Relaxed point defects in GaInSeTe (Pnma)

Each is one defect in a periodic cell, named by the atoms that it adds and removes. Nearby atoms may have rearranged, and its site needn't be the most stable one. Unless it was free, the lattice is the bulk crystal's, which may come from another functional.

Te in place of one In atom (Ga16In15Se16Te17, charge +1), relaxed in r2SCAN+rVV10:
64
Lattice="0 8.0945 -6.995 0 -8.0945 -6.995 -16.9808 0 0" pbc="T T T"
Ga -5.645 1.014 -12.373
Te -11.011 1.005 -12.266
In -3.033 1.012 -12.265
Ga -13.884 1.012 -12.095
Te -6.938 -1.001 -11.225
Te -6.935 3.03 -11.227
Se -1.762 -1.013 -11.088
Se -1.763 3.033 -11.083
Se -15.329 -3.037 -9.901
Se -14.988 1.008 -9.929
Te -10.015 -3.021 -9.785
Te -10.132 1.012 -9.48
Ga -2.848 -5.072 -8.866
Ga -2.843 -1.028 -8.89
Ga -2.839 3.042 -8.879
In -14.002 -5.056 -8.811
In -5.459 -5.066 -8.766
Ga -11.403 -5.027 -8.753
In -5.456 -1.018 -8.779
In -5.454 3.04 -8.777
In -13.986 -1.111 -8.663
In -13.988 3.127 -8.662
Ga -11.394 -1.135 -8.522
Ga -11.396 3.158 -8.524
Te -1.56 -7.088 -7.715
Te -1.574 -3.052 -7.712
Te -1.579 1.004 -7.741
Te -1.572 5.071 -7.711
Se -6.732 -7.084 -7.578
Se -6.721 -3.035 -7.588
Se -6.709 1.012 -7.589
Se -6.722 5.058 -7.589
Se -10.292 -4.741 -6.591
Se -10.302 6.753 -6.591
Se -10.235 -0.983 -6.369
Se -10.238 2.996 -6.374
Te -15.489 -1.013 -6.262
Te -15.489 3.026 -6.262
Te -15.223 -5.113 -6.239
Te -15.218 7.127 -6.233
Ga -5.654 -3.034 -5.382
Ga -5.645 1.013 -5.376
Ga -5.654 5.069 -5.383
In -3.042 -3.044 -5.265
In -3.034 1.012 -5.275
In -3.043 5.062 -5.266
In -11.575 -2.915 -5.161
In -11.561 1.005 -5.213
In -11.579 4.922 -5.16
Ga -14.17 -2.972 -5.072
Ga -14.182 1.007 -5.124
Ga -14.172 4.984 -5.065
Te -6.921 -1.009 -4.225
Te -6.917 3.037 -4.228
Se -1.78 -1.014 -4.087
Se -1.782 3.035 -4.082
Se -15.327 -3.043 -2.912
Se -15.294 1.01 -2.934
Te -10.008 -3.058 -2.793
Te -10.08 1 -2.764
Ga -2.847 -1.007 -1.88
Ga -11.411 -1.065 -1.765
In -14.008 -1.022 -1.817
In -5.459 -1.007 -1.772

Ga in place of one Se atom (Ga17In16Se15Te16, charge +1), relaxed in r2SCAN+rVV10:
64
Lattice="0 8.0945 -6.995 0 -8.0945 -6.995 -16.9808 0 0" pbc="T T T"
Te -15.286 -0.858 -12.947
Ga -5.668 1.095 -12.446
In -3.065 1.175 -12.389
In -11.455 1.029 -12.119
Ga -14.025 1.183 -11.545
Te -6.898 -0.953 -11.291
Te -6.898 3.12 -11.269
Se -1.976 -0.955 -11.14
Se -1.738 3.106 -11.146
Ga -16.494 -0.465 -10.066
Se -15.067 -3.123 -9.826
Te -10.083 -3.073 -9.729
Te -9.872 1.057 -9.732
Ga -2.828 -4.996 -8.952
In -13.977 2.687 -9.014
Ga -2.934 -0.969 -8.853
Ga -2.822 3.132 -8.946
In -5.447 -4.989 -8.838
In -5.528 -0.954 -8.806
In -5.438 3.113 -8.825
In -13.791 -1.032 -8.664
Ga -11.142 -0.925 -8.62
Ga -11.367 2.973 -8.593
In -13.926 -5.223 -8.54
Ga -11.313 -5.092 -8.516
Te -1.538 -7.012 -7.786
Te -1.539 -2.971 -7.798
Te -1.57 1.067 -7.814
Te -1.503 5.133 -7.779
Se -6.715 -7.014 -7.661
Se -6.722 5.129 -7.657
Se -6.732 -2.994 -7.625
Se -6.699 1.103 -7.617
Se -10.256 -0.996 -6.351
Te -15.355 2.985 -6.387
Se -10.267 3.007 -6.387
Se -10.205 -5.04 -6.342
Te -15.39 -0.997 -6.282
Se -10.235 7.08 -6.338
Te -15.379 -5.118 -6.073
Ga -5.666 5.102 -5.452
Ga -5.615 -2.966 -5.442
Ga -5.618 1.075 -5.421
In -3.058 4.998 -5.408
In -2.997 -2.95 -5.336
In -2.997 1.066 -5.298
In -11.518 -3.035 -5.185
In -11.528 1.021 -5.159
In -11.502 5.034 -5.211
Ga -14.129 -3.018 -5.056
Ga -14.136 1.022 -5.074
Ga -14.101 4.991 -5.131
Te -6.891 -0.952 -4.277
Te -6.923 3.084 -4.28
Se -1.713 3.094 -4.152
Se -1.723 -0.952 -4.133
Se -15.241 0.964 -2.857
Se -15.171 -3.078 -2.825
Te -10.107 -3.042 -2.713
Te -10.066 0.988 -2.715
Ga -2.822 -0.951 -1.931
In -5.436 -0.945 -1.829
In -13.955 -1.025 -1.621
Ga -11.333 -1.016 -1.525

Ga in place of one Se atom (Ga17In16Se15Te16, charge +3), relaxed in r2SCAN+rVV10:
64
Lattice="0 8.0945 -6.995 0 -8.0945 -6.995 -16.9808 0 0" pbc="T T T"
Ga -13.973 1.015 -12.516
Ga -5.636 1.013 -12.431
In -3.026 1.009 -12.312
In -11.365 1.012 -12.211
Te -6.902 -1.006 -11.264
Te -6.9 3.035 -11.269
Se -1.722 3.036 -11.152
Se -1.727 -1.017 -11.142
Se -15.277 -3.023 -9.883
Te -10.008 1.011 -9.751
Te -10.085 -3.059 -9.749
Ga -2.849 -1.126 -8.992
Ga -2.846 3.147 -9.002
Ga -2.817 -5.071 -8.921
In -5.432 -5.063 -8.803
In -5.456 -1.032 -8.82
In -5.454 3.059 -8.823
In -14.009 -5.09 -8.7
Ga -11.381 -5.073 -8.593
In -13.886 -1.167 -8.605
Ga -11.251 -0.996 -8.607
Ga -11.253 3.015 -8.601
In -13.887 3.193 -8.603
Ga -16.022 1.014 -8.452
Te -1.549 -7.084 -7.756
Te -1.533 -3.05 -7.761
Te -1.711 1.013 -7.798
Te -1.531 5.064 -7.757
Se -6.704 -7.083 -7.638
Se -6.693 -3.042 -7.616
Se -6.658 1.015 -7.636
Se -6.694 5.066 -7.619
Se -10.241 -5.027 -6.42
Se -10.28 -0.993 -6.379
Se -10.279 3.016 -6.377
Se -10.239 7.05 -6.416
Te -15.496 -5.08 -6.177
Te -15.481 -1.008 -6.207
Te -15.483 3.032 -6.206
Te -15.497 7.108 -6.177
Ga -5.629 -3.028 -5.411
Ga -5.659 1.01 -5.411
Ga -5.63 5.061 -5.414
In -3.013 -3.021 -5.319
In -3.015 5.042 -5.319
In -11.503 -3.034 -5.212
In -11.544 1.012 -5.172
In -11.504 5.058 -5.213
Ga -14.115 -3.106 -5.058
In -3.039 1.01 -5.144
Ga -14.116 5.133 -5.066
Ga -14.151 1.013 -5.033
Te -6.906 -1.018 -4.252
Te -6.898 3.043 -4.256
Se -1.712 -1.026 -4.114
Se -1.708 3.047 -4.122
Se -15.281 -3.047 -2.883
Se -15.321 1.013 -2.875
Te -10.09 -3.012 -2.749
Te -10.084 1.011 -2.738
Ga -2.816 -1.01 -1.915
In -5.431 -1.008 -1.809
In -14.01 -0.979 -1.704
Ga -11.381 -0.996 -1.594

Ga in place of one Se atom (Ga17In16Se15Te16, charge -3), loosely relaxed in r2SCAN+rVV10:
64
Lattice="0 8.0945 -6.995 0 -8.0945 -6.995 -16.9808 0 0" pbc="T T T"
Ga -5.55 1.016 -12.36
In -2.928 1.011 -12.262
In -11.737 1.014 -12.206
Ga -14.406 1.013 -11.781
Te -6.853 -1.003 -11.222
Te -6.855 3.03 -11.221
Se -1.667 -1.026 -11.095
Se -1.664 3.047 -11.099
Se -15.197 -3.039 -9.898
Ga -16.032 1.016 -9.917
Te -10.058 -2.977 -9.756
Te -10.148 1.015 -9.766
Ga -2.811 -5.06 -8.879
Ga -2.745 -0.983 -8.881
In -14.197 -0.672 -8.918
In -14.199 2.702 -8.916
Ga -2.746 2.999 -8.884
In -5.423 -5.053 -8.777
In -5.373 -0.975 -8.769
In -5.374 2.999 -8.769
In -13.892 -4.991 -8.748
Ga -11.294 -5.024 -8.609
Ga -11.541 -1.003 -8.606
Ga -11.544 3.027 -8.595
Te -1.376 1.011 -7.759
Te -1.522 -7.087 -7.739
Te -1.528 -3.036 -7.725
Te -1.53 5.052 -7.727
Se -6.658 -7.083 -7.564
Se -6.65 -3.007 -7.588
Se -6.689 1.012 -7.578
Se -6.646 5.031 -7.582
Se -10.273 -5.073 -6.386
Te -15.365 -5.03 -6.36
Se -10.291 -1.012 -6.412
Se -10.291 3.039 -6.406
Te -15.365 7.06 -6.363
Se -10.268 7.1 -6.379
Te -15.366 -1.032 -6.225
Te -15.374 3.064 -6.227
Ga -5.588 -3.011 -5.367
In -2.982 1.011 -5.364
Ga -5.586 5.034 -5.36
In -2.972 -3.028 -5.258
Ga -5.61 1.014 -5.343
In -2.97 5.046 -5.256
In -11.537 -3.036 -5.213
In -11.542 1.012 -5.224
In -11.537 5.065 -5.213
Ga -14.151 -3.058 -5.094
Ga -14.157 1.019 -5.109
Ga -14.153 5.089 -5.096
Te -6.927 -1.025 -4.207
Te -6.929 3.048 -4.205
Se -1.731 -0.993 -4.079
Se -1.733 3.013 -4.075
Se -15.199 -3.026 -2.902
Se -15.121 1.015 -2.866
Te -10.061 -3.095 -2.759
Te -10.056 1.008 -2.766
Ga -2.81 -1.02 -1.892
In -13.892 -1.074 -1.756
In -5.422 -1.019 -1.783
Ga -11.293 -1.051 -1.605

Ga in place of one Se atom (Ga17In16Se15Te16, charge +2, atomic moments summing to 0.6 μB), relaxed in r2SCAN+rVV10:
64
Lattice="0 8.0945 -6.995 0 -8.0945 -6.995 -16.9808 0 0" pbc="T T T"
Te -15.273 -0.849 -12.978
Ga -5.67 1.089 -12.44
In -3.061 1.172 -12.385
In -11.401 1.023 -12.114
Ga -13.998 1.194 -11.624
Te -6.896 -0.96 -11.287
Te -6.907 3.112 -11.26
Se -1.942 -0.963 -11.127
Se -1.741 3.104 -11.14
Ga -16.503 -0.465 -10.094
Se -15.117 -3.116 -9.831
Te -10.07 -3.073 -9.727
Te -9.88 1.035 -9.72
In -13.948 2.739 -9.002
Ga -2.827 -5.009 -8.948
Ga -2.823 3.129 -8.94
In -5.446 -4.993 -8.821
In -5.528 -0.96 -8.801
Ga -2.93 -0.973 -8.846
In -5.439 3.108 -8.819
In -13.82 -1.041 -8.66
In -13.938 -5.208 -8.57
Ga -11.15 -0.957 -8.597
Ga -11.289 2.974 -8.586
Ga -11.32 -5.088 -8.531
Te -1.537 -7.023 -7.781
Te -1.549 -2.98 -7.788
Te -1.573 1.064 -7.805
Te -1.498 5.128 -7.776
Se -6.72 -7.02 -7.653
Se -6.725 5.125 -7.653
Se -6.742 -2.997 -7.624
Se -6.711 1.096 -7.621
Te -15.325 3.006 -6.398
Se -10.273 3.007 -6.367
Se -10.226 -5.037 -6.346
Te -15.413 -0.978 -6.283
Se -10.237 -0.997 -6.347
Se -10.238 7.071 -6.336
Te -15.377 -5.107 -6.078
Ga -5.664 5.1 -5.453
Ga -5.634 -2.972 -5.439
Ga -5.637 1.066 -5.421
In -3.048 4.985 -5.408
In -3.011 -2.958 -5.328
In -3.012 1.05 -5.293
In -11.532 -3.019 -5.205
In -11.509 5.034 -5.189
Ga -14.14 -2.99 -5.081
Ga -14.138 1.027 -5.081
In -11.529 1.003 -5.15
Ga -14.108 5.015 -5.11
Te -6.903 -0.963 -4.265
Te -6.914 3.081 -4.27
Se -1.732 -0.961 -4.131
Se -1.72 3.078 -4.15
Se -15.248 0.975 -2.871
Se -15.141 -3.067 -2.832
Te -10.122 -3.027 -2.726
Te -10.05 1 -2.716
Ga -2.824 -0.96 -1.927
In -5.438 -0.948 -1.821
In -13.947 -1 -1.645
Ga -11.323 -0.994 -1.526

Ga in place of one Se atom (Ga17In16Se15Te16, charge -2, atomic moments summing to 0.5 μB), loosely relaxed in r2SCAN+rVV10:
64
Lattice="0 8.0945 -6.995 0 -8.0945 -6.995 -16.9808 0 0" pbc="T T T"
Ga -5.552 1.014 -12.375
In -2.932 1.011 -12.3
In -11.83 1.013 -12.174
Ga -14.51 1.014 -11.966
Te -6.853 -1.002 -11.229
Te -6.851 3.031 -11.234
Se -1.663 -1.025 -11.143
Se -1.666 3.046 -11.138
Se -15.264 -3.081 -9.881
Ga -15.596 1.014 -9.816
Te -10.08 -2.996 -9.727
Te -10.248 1.016 -9.741
Ga -2.787 -5.065 -8.915
Ga -2.724 -0.972 -8.929
Ga -2.726 2.988 -8.921
In -5.395 -5.061 -8.793
In -5.348 -0.974 -8.793
In -14.176 -0.884 -8.767
In -14.178 2.913 -8.766
In -5.35 2.998 -8.793
In -13.923 -5.019 -8.745
Ga -11.327 -5.039 -8.586
Ga -11.533 -1.039 -8.554
Ga -11.536 3.069 -8.551
Te -1.501 -7.085 -7.765
Te -1.52 -3.025 -7.768
Te -1.32 1.008 -7.828
Te -1.515 5.039 -7.764
Se -6.647 -7.082 -7.583
Se -6.614 -3.01 -7.607
Se -6.657 1.011 -7.598
Se -6.61 5.035 -7.601
Te -15.439 -4.991 -6.377
Se -10.317 -1.02 -6.371
Se -10.316 3.045 -6.372
Te -15.437 7.017 -6.375
Se -10.349 -5.1 -6.344
Se -10.349 7.125 -6.343
Te -15.417 -1.038 -6.168
Te -15.422 3.072 -6.17
Ga -5.565 -3.028 -5.385
Ga -5.55 1.013 -5.385
In -2.914 1.009 -5.39
Ga -5.564 5.058 -5.377
In -2.95 -3.02 -5.301
In -2.95 5.041 -5.301
In -11.571 -3.043 -5.177
In -11.565 1.013 -5.191
In -11.57 5.067 -5.178
Ga -14.183 -3.068 -5.064
Ga -14.179 1.021 -5.09
Ga -14.181 5.096 -5.06
Te -6.871 -1.013 -4.243
Te -6.871 3.039 -4.242
Se -1.704 -1.003 -4.102
Se -1.698 3.022 -4.111
Se -15.264 -2.985 -2.888
Se -15.176 1.016 -2.86
Te -10.078 -3.076 -2.735
Te -10.07 1.008 -2.741
Ga -2.788 -1.017 -1.909
In -13.924 -1.046 -1.752
In -5.397 -1.009 -1.799
Ga -11.328 -1.038 -1.591

Ga in place of one Te atom (Ga17In16Se16Te15, charge +1), relaxed in r2SCAN+rVV10:
64
Lattice="0 8.0945 -6.995 0 -8.0945 -6.995 -16.9808 0 0" pbc="T T T"
In -11.667 0.988 -12.431
Ga -5.73 1.018 -12.354
In -3.116 1.016 -12.265
Ga -14.27 0.987 -12.04
Te -7.03 -0.986 -11.181
Te -7.024 3.024 -11.181
Se -1.86 -1.003 -11.07
Se -1.859 3.034 -11.07
Se -15.072 -3.038 -9.884
Te -9.945 -3.22 -9.755
Se -15.094 0.997 -9.788
Ga -9.972 0.993 -9.394
Ga -2.918 -5.064 -8.862
Ga -2.921 -0.993 -8.859
Ga -2.92 3.027 -8.856
In -5.539 -1.01 -8.755
In -5.539 3.047 -8.752
Ga -11.067 3.107 -8.758
In -13.912 -5.103 -8.691
In -5.526 -5.067 -8.749
Ga -11.054 -1.118 -8.738
In -13.706 -1.041 -8.737
In -13.718 3.043 -8.736
Ga -11.305 -5.132 -8.561
Te -1.63 -7.082 -7.711
Te -1.646 -3.029 -7.717
Te -1.606 1.017 -7.731
Te -1.646 5.06 -7.714
Se -6.808 -7.077 -7.561
Se -6.804 -3.04 -7.574
Se -6.887 1.017 -7.643
Se -6.807 5.077 -7.577
Se -10.132 -1.037 -6.427
Se -10.137 3.013 -6.448
Se -10.184 -5.123 -6.326
Te -15.26 -1.024 -6.321
Te -15.259 3.019 -6.313
Se -10.185 7.103 -6.331
Te -15.385 -5.043 -6.239
Te -15.388 7.022 -6.241
Ga -5.736 -3.035 -5.37
Ga -5.736 1.018 -5.437
Ga -5.739 5.077 -5.374
In -3.122 -3.05 -5.27
In -3.121 1.015 -5.322
In -3.126 5.082 -5.268
In -11.425 -3.024 -5.217
In -11.405 0.992 -5.241
In -11.417 4.999 -5.22
Ga -14.034 -3.036 -5.113
Ga -14.013 0.994 -5.126
Ga -14.026 5.026 -5.103
Te -6.965 -0.988 -4.225
Te -6.959 3.025 -4.227
Se -1.883 -1.003 -4.097
Se -1.887 3.034 -4.096
Se -15.081 -3.06 -2.897
Se -15.152 0.998 -2.943
Te -9.943 -2.883 -2.764
Te -10.002 0.996 -2.739
Ga -2.919 -1.004 -1.874
In -5.527 -0.99 -1.755
In -13.915 -0.999 -1.699
Ga -11.307 -0.973 -1.575

Ga in place of one Te atom (Ga17In16Se16Te15, charge +3), relaxed in r2SCAN+rVV10:
64
Lattice="0 8.0945 -6.995 0 -8.0945 -6.995 -16.9808 0 0" pbc="T T T"
In -11.61 1.006 -12.498
Ga -5.683 1.018 -12.347
Ga -14.226 1.014 -12.153
In -3.073 1.013 -12.229
Te -6.969 -0.982 -11.127
Te -7.009 2.97 -11.112
Se -1.831 -1.015 -11.035
Se -1.824 3.033 -11.031
Se -15.252 1.006 -9.958
Se -15.091 -3.045 -9.947
Te -9.97 -3.032 -9.814
Ga -8.79 0.868 -9.456
In -13.865 -5.086 -8.769
Ga -2.914 -5.073 -8.842
In -13.947 -0.96 -8.796
Ga -2.849 -1.025 -8.81
In -14.023 3.006 -8.785
Ga -2.854 3.046 -8.814
In -5.522 -5.083 -8.679
In -5.452 -1.091 -8.693
In -5.464 3.095 -8.706
Ga -11.255 -5.107 -8.634
Ga -11.323 -1.146 -8.574
Ga -11.419 3.259 -8.529
Te -1.618 -7.08 -7.684
Te -1.638 -3.069 -7.655
Te -1.618 1.009 -7.66
Te -1.629 5.081 -7.657
Se -6.805 0.999 -7.624
Se -6.825 -7.092 -7.513
Se -6.825 -3.05 -7.526
Se -6.836 5.057 -7.536
Se -10.153 -0.986 -6.484
Se -10.159 2.999 -6.509
Se -10.146 -5.095 -6.408
Se -10.152 7.101 -6.408
Te -15.369 -5.035 -6.34
Te -15.349 -1.007 -6.334
Te -15.38 3.037 -6.296
Te -15.354 7.049 -6.34
Ga -5.738 5.001 -5.362
In -11.457 -3.059 -5.289
Ga -5.751 -3.024 -5.33
In -11.475 1.011 -5.261
Ga -5.781 0.998 -5.276
In -3.15 1.006 -5.272
In -11.45 5.065 -5.273
In -3.126 -3.08 -5.212
Ga -14.071 -3.025 -5.196
Ga -14.083 1.014 -5.168
Ga -14.063 5.038 -5.177
In -3.117 5.088 -5.215
Te -7.017 -1.037 -4.142
Se -1.914 -1.014 -4.063
Te -7.021 3.037 -4.15
Se -1.899 3.023 -4.072
Se -15.13 -3.014 -2.98
Se -15.149 1.011 -2.964
Te -9.981 -3.061 -2.82
Te -9.96 1.003 -2.826
In -13.873 -0.997 -1.784
Ga -2.911 -1.007 -1.824
In -5.519 -1.003 -1.679
Ga -11.26 -0.992 -1.641

Ga in place of one Te atom (Ga17In16Se16Te15, charge -1), relaxed in r2SCAN+rVV10:
64
Lattice="0 8.0945 -6.995 0 -8.0945 -6.995 -16.9808 0 0" pbc="T T T"
Ga -5.663 1.016 -12.359
In -3.043 1.013 -12.262
Ga -14.007 1.022 -12.189
In -11.359 1.01 -12.204
Te -6.98 -0.988 -11.206
Te -6.979 3.016 -11.202
Se -1.784 -1.01 -11.071
Se -1.784 3.034 -11.07
Se -15.2 -3.003 -9.918
Se -15.064 1.018 -9.938
Te -10.044 -3.056 -9.778
Ga -10.543 1.01 -9.763
Ga -2.878 -5.062 -8.869
Ga -2.879 -1.01 -8.874
Ga -2.876 3.028 -8.868
In -5.492 -5.059 -8.753
In -5.498 -1.006 -8.762
In -5.495 3.034 -8.759
In -13.963 -5.04 -8.74
In -13.784 -1.025 -8.737
In -13.796 3.067 -8.734
Ga -11.351 -5.041 -8.647
Ga -11.118 -0.978 -8.578
Ga -11.134 2.997 -8.58
Te -1.588 -7.085 -7.73
Te -1.594 -3.034 -7.726
Te -1.573 1.008 -7.735
Te -1.595 5.057 -7.727
Se -6.753 -7.081 -7.565
Se -6.753 -3.032 -7.567
Se -6.773 1.014 -7.58
Se -6.754 5.06 -7.57
Se -10.231 -5.032 -6.485
Se -10.228 7.052 -6.479
Te -15.417 -5.06 -6.285
Se -10.219 -1.056 -6.302
Te -15.38 -1.01 -6.307
Te -15.385 3.042 -6.304
Se -10.222 3.073 -6.31
Te -15.412 7.095 -6.282
Ga -5.675 -3.046 -5.363
Ga -5.656 1.015 -5.383
Ga -5.676 5.073 -5.366
In -3.052 -3.045 -5.267
In -3.039 1.013 -5.282
In -3.054 5.069 -5.266
In -11.524 -3.093 -5.215
In -11.512 1.01 -5.243
In -11.52 5.111 -5.217
Ga -14.138 -3.04 -5.128
Ga -14.129 1.016 -5.139
Ga -14.135 5.072 -5.129
Te -6.931 -1.006 -4.22
Te -6.932 3.033 -4.22
Se -1.792 -1.014 -4.083
Se -1.795 3.039 -4.08
Se -15.215 -3.057 -2.926
Se -15.215 1.016 -2.937
Te -10.052 -3.016 -2.78
Te -10.101 1.009 -2.767
Ga -2.878 -1.013 -1.883
In -5.492 -1.007 -1.759
In -13.967 -1.026 -1.747
Ga -11.354 -1.031 -1.643

Ga in place of one Te atom (Ga17In16Se16Te15, charge -3), loosely relaxed in r2SCAN+rVV10:
64
Lattice="0 8.0945 -6.995 0 -8.0945 -6.995 -16.9808 0 0" pbc="T T T"
Ga -5.746 1.012 -12.351
In -3.124 1.008 -12.25
Ga -13.923 0.993 -12.056
In -11.232 1.006 -11.807
Te -7.06 -1 -11.215
Te -7.059 3.023 -11.216
Se -1.835 -1.011 -11.084
Se -1.839 3.027 -11.08
Se -15.191 -2.995 -9.875
Se -15.165 1.002 -9.896
Te -10.091 -3.033 -9.752
Ga -9.459 1.005 -9.792
Ga -2.877 -5.061 -8.874
Ga -2.926 -1.01 -8.881
Ga -2.925 3.022 -8.872
In -5.492 -5.057 -8.799
In -5.554 -0.993 -8.789
Ga -11.002 -0.654 -8.757
In -5.554 3.014 -8.788
In -13.964 -5.043 -8.716
In -13.704 -0.969 -8.744
Ga -11.001 2.65 -8.745
In -13.703 2.971 -8.74
Ga -11.357 -5.027 -8.618
Te -1.627 -7.091 -7.694
Te -1.605 -3.023 -7.737
Te -1.614 1.005 -7.737
Te -1.604 5.04 -7.737
Se -6.745 -7.085 -7.599
Se -6.745 -3.043 -7.588
Se -6.857 1.01 -7.61
Se -6.747 5.064 -7.589
Se -10.316 -5.047 -6.43
Se -10.307 7.053 -6.415
Te -15.368 -1.021 -6.296
Se -10.273 -1.019 -6.338
Te -15.374 3.026 -6.3
Se -10.273 3.026 -6.333
Te -15.374 -5.103 -6.239
Te -15.38 7.097 -6.241
Ga -5.692 -3.077 -5.358
Ga -5.679 1.011 -5.421
Ga -5.69 5.106 -5.361
In -3.068 -3.007 -5.272
In -3.051 1.008 -5.251
In -3.067 5.022 -5.272
In -11.527 -3.043 -5.204
In -11.522 1.002 -5.202
In -11.529 5.05 -5.202
Ga -14.14 -3.043 -5.097
Ga -14.141 1.006 -5.1
Ga -14.141 5.042 -5.096
Te -6.956 -1.01 -4.232
Te -6.953 3.035 -4.236
Se -1.748 -1.018 -4.07
Se -1.752 3.031 -4.063
Se -15.189 -3.098 -2.88
Se -15.228 1.001 -2.896
Te -10.1 -3.055 -2.75
Te -10.117 1.001 -2.727
Ga -2.876 -1.023 -1.892
In -5.491 -1.018 -1.804
In -13.962 -1.049 -1.719
Ga -11.355 -1.059 -1.605

Ga in place of one Te atom (Ga17In16Se16Te15, charge +2, atomic moments summing to 0.5 μB), loosely relaxed in r2SCAN+rVV10:
64
Lattice="0 8.0945 -6.995 0 -8.0945 -6.995 -16.9808 0 0" pbc="T T T"
In -11.654 0.959 -12.434
Ga -5.689 1.028 -12.335
In -3.077 1.013 -12.223
Ga -14.275 0.979 -12.126
Te -6.965 3.044 -11.153
Te -7.021 -0.934 -11.103
Se -1.823 -1.009 -11.037
Se -1.821 3.034 -11.028
Se -15.111 -3.07 -9.942
Se -15.258 0.935 -9.925
Te -9.992 -3.086 -9.787
Ga -8.976 1.093 -9.41
In -13.883 -5.11 -8.766
Ga -2.909 -5.062 -8.827
In -13.819 -1.034 -8.782
Ga -2.852 -1.022 -8.814
Ga -11.158 -0.872 -8.829
In -14.024 2.945 -8.802
Ga -2.866 3.04 -8.818
In -5.519 -5.071 -8.682
In -5.462 -1.065 -8.701
In -5.476 3.085 -8.708
Ga -11.273 -5.126 -8.637
Ga -11.404 3.238 -8.546
Te -1.619 -7.082 -7.678
Te -1.604 -3.057 -7.675
Te -1.611 1.01 -7.666
Se -6.799 1.005 -7.598
Te -1.637 5.066 -7.644
Se -6.805 -7.09 -7.512
Se -6.804 -3.036 -7.528
Se -6.824 5.067 -7.531
Se -10.173 -0.996 -6.531
Se -10.18 2.988 -6.492
Se -10.197 -5.141 -6.389
Se -10.178 7.084 -6.389
Te -15.382 -5.053 -6.327
Te -15.341 -1.03 -6.345
Te -15.355 3 -6.302
Te -15.385 7.017 -6.333
In -11.455 -3.023 -5.349
Ga -5.69 -3.001 -5.344
In -11.471 0.955 -5.278
Ga -5.757 1.009 -5.291
In -3.13 1.002 -5.261
Ga -5.768 5.056 -5.329
Ga -14.064 -3.041 -5.201
In -3.076 -3.043 -5.225
Ga -14.07 5.017 -5.164
In -11.455 5.041 -5.233
In -3.137 5.101 -5.208
Ga -14.079 0.967 -5.145
Te -6.994 -1.027 -4.16
Te -7.005 3.041 -4.15
Se -1.904 3.041 -4.066
Se -1.858 -0.994 -4.046
Se -15.108 -3.049 -2.971
Se -15.171 0.976 -2.951
Te -10.017 -3.055 -2.834
Te -9.985 0.969 -2.82
In -13.886 -1.017 -1.764
Ga -2.9 -1.014 -1.822
In -5.513 -1.004 -1.696
Ga -11.275 -1.005 -1.624

Ga in place of one Te atom (Ga17In16Se16Te15, charge -2, atomic moments summing to 0.5 μB), loosely relaxed in r2SCAN+rVV10:
64
Lattice="0 8.0945 -6.995 0 -8.0945 -6.995 -16.9808 0 0" pbc="T T T"
Ga -5.757 1.012 -12.351
In -3.136 1.009 -12.264
Ga -13.914 1.005 -12.112
In -11.245 1 -12.015
Te -7.065 -1 -11.204
Te -7.064 3.022 -11.207
Se -1.853 -1.009 -11.088
Se -1.858 3.026 -11.082
Se -15.133 -2.994 -9.88
Se -15.028 1.005 -9.892
Te -10.044 -3.069 -9.753
Ga -9.892 1.001 -9.787
Ga -2.915 -5.063 -8.87
Ga -2.94 -1.017 -8.885
Ga -2.94 3.023 -8.873
In -5.529 -5.065 -8.777
In -5.564 -1.008 -8.777
In -5.564 3.023 -8.777
In -13.931 -5.05 -8.708
In -13.663 -1.004 -8.718
In -13.66 3.012 -8.717
Ga -11.328 -5.049 -8.613
Ga -10.988 -0.829 -8.635
Ga -10.985 2.834 -8.636
Te -1.645 -7.092 -7.713
Te -1.635 -3.03 -7.729
Te -1.626 1 -7.748
Te -1.637 5.046 -7.733
Se -6.787 -7.088 -7.585
Se -6.789 -3.046 -7.58
Se -6.848 1.008 -7.599
Se -6.792 5.06 -7.581
Se -10.227 -5.035 -6.454
Se -10.227 7.036 -6.452
Te -15.324 -1.019 -6.298
Se -10.2 -1.045 -6.288
Te -15.325 3.029 -6.3
Se -10.2 3.047 -6.29
Te -15.362 -5.09 -6.245
Te -15.361 7.101 -6.246
Ga -5.732 -3.063 -5.361
Ga -5.708 1.007 -5.41
Ga -5.731 5.088 -5.363
In -3.112 -3.036 -5.28
In -3.091 1.009 -5.29
In -3.112 5.051 -5.28
In -11.488 -3.079 -5.199
In -11.479 1.001 -5.206
In -11.488 5.081 -5.199
Ga -14.097 -3.049 -5.104
Ga -14.094 1.007 -5.106
Ga -14.098 5.058 -5.108
Te -6.977 -1.005 -4.225
Te -6.972 3.024 -4.229
Se -1.827 -1.018 -4.094
Se -1.833 3.034 -4.082
Se -15.134 -3.094 -2.882
Se -15.188 1.005 -2.905
Te -10.042 -3.019 -2.761
Te -10.082 1.003 -2.736
Ga -2.916 -1.022 -1.893
In -5.529 -1.017 -1.783
In -13.932 -1.035 -1.715
Ga -11.327 -1.041 -1.619
